Relaxed structures: P63/mmc AuSn(10-10) on P-6m2 WC(10-10)

2 cells of AuSn(10-10) on 6 of WC(10-10), with [0001] along [1-210]; the film is strained by +4.0% and −2.0% in the plane and −1.1% along its normal. The learned potential PET-MAD placed the film on the substrate, for up to three pairs of terminations. DFT then relaxed up to 6 Å on each side of the interface, with the rest of the substrate held and the rest of the film rigid, and the same atoms of each slab alone.

The interface (16 Au, 30 C, 16 Sn and 30 W atoms), relaxed in r2SCAN+rVV10:
92
Lattice="0 5.8098 0 -8.4986 0 0 0 0 40.32" pbc="T T F"
W -5.668 0 7.458
W -2.835 0 7.458
W -0.002 0 7.458
W -5.668 2.905 7.458
W -2.835 2.905 7.458
W -0.002 2.905 7.458
C -7.086 1.452 8.184
C -4.253 1.452 8.184
C -1.42 1.452 8.184
C -7.086 4.357 8.184
C -4.253 4.357 8.184
C -1.42 4.357 8.184
W -5.667 1.453 9.889
W -2.834 1.453 9.889
W -0.002 1.453 9.889
W -5.667 4.357 9.889
W -2.834 4.357 9.889
W -0.002 4.357 9.889
C -7.087 0 10.745
C -4.254 0 10.745
C -1.421 0 10.745
C -7.087 2.905 10.745
C -4.254 2.905 10.745
C -1.421 2.905 10.745
W -5.666 0 12.419
W -2.833 0 12.419
W 0 0 12.419
W -5.666 2.905 12.419
W -2.833 2.905 12.419
W 0 2.905 12.419
C -7.082 1.453 13.257
C -4.249 1.453 13.257
C -1.416 1.453 13.257
C -7.082 4.357 13.257
C -4.249 4.357 13.257
C -1.416 4.357 13.257
W -5.667 1.45 14.935
W -2.832 1.45 14.935
W 0 1.453 14.931
W -5.667 4.351 14.936
W -2.832 4.351 14.936
W 0 4.353 14.928
C -7.085 2.903 15.77
C -4.249 2.893 15.766
C -1.413 2.903 15.77
C -7.084 5.807 15.768
C -4.249 5.803 15.764
C -1.415 5.808 15.768
W -5.664 0 17.448
W -2.834 0.001 17.447
W 0 0.003 17.427
W 0 2.909 17.442
W -5.669 2.893 17.458
W -2.83 2.893 17.457
C -4.25 1.421 18.137
C -4.25 4.317 18.091
C -7.114 1.454 18.158
C -1.384 1.455 18.158
C -7.074 4.362 18.183
C -1.425 4.363 18.183
Au -8.497 1.402 19.977
Au -4.244 3.076 20.1
Au -4.253 0.196 20.218
Sn -6.747 4.764 20.295
Sn -1.762 4.756 20.295
Sn -6.223 1.841 21.653
Sn -2.274 1.829 21.652
Au -0.004 3.452 21.943
Sn -4.261 4.964 22.977
Sn -0.011 5.599 23.506
Au -6.129 0.885 24.295
Au -2.392 0.883 24.297
Au -6.446 3.745 24.291
Au -2.076 3.744 24.29
Sn -4.26 2.462 25.584
Sn -0.011 2.462 25.584
Sn -6.385 5.368 26.8
Sn -2.135 5.368 26.8
Au -4.261 1.01 28.049
Au -0.011 1.01 28.049
Au -4.26 3.915 28.049
Au -0.011 3.915 28.049
Sn -6.385 2.463 29.21
Sn -2.135 2.463 29.21
Sn -8.495 5.367 30.544
Sn -4.246 5.367 30.544
Au -6.371 0.994 31.648
Au -2.122 0.994 31.648
Au -6.369 3.929 31.656
Au -2.119 3.929 31.656
Sn -8.493 2.463 32.8
Sn -4.243 2.463 32.8

The strained slab of P63/mmc AuSn(10-10) alone (16 Au and 16 Sn atoms), relaxed in r2SCAN+rVV10:
32
Lattice="0 5.8098 0 -8.4986 0 0 0 0 26.88" pbc="T T F"
Sn -6.387 5.262 6.801
Sn -2.137 5.262 6.801
Au -4.262 0.914 7.983
Au -0.013 0.914 7.983
Au -4.262 3.802 7.984
Au -0.013 3.802 7.984
Sn -6.387 2.358 9.063
Sn -2.138 2.358 9.063
Sn -4.264 5.263 10.419
Sn -0.015 5.263 10.419
Au -6.389 0.927 11.588
Au -2.139 0.927 11.588
Au -6.388 3.79 11.588
Au -2.139 3.79 11.588
Sn -4.264 2.359 12.819
Sn -0.015 2.359 12.819
Sn -6.388 5.264 14.035
Sn -2.139 5.264 14.035
Au -4.264 0.906 15.284
Au -0.015 0.906 15.284
Au -4.264 3.812 15.284
Au -0.015 3.812 15.284
Sn -6.388 2.36 16.445
Sn -2.139 2.36 16.445
Sn -4.25 5.263 17.778
Sn 0 5.263 17.778
Au -6.375 0.89 18.883
Au -2.126 0.89 18.883
Au -6.372 3.825 18.891
Au -2.123 3.825 18.891
Sn -8.496 2.359 20.034
Sn -4.247 2.359 20.034
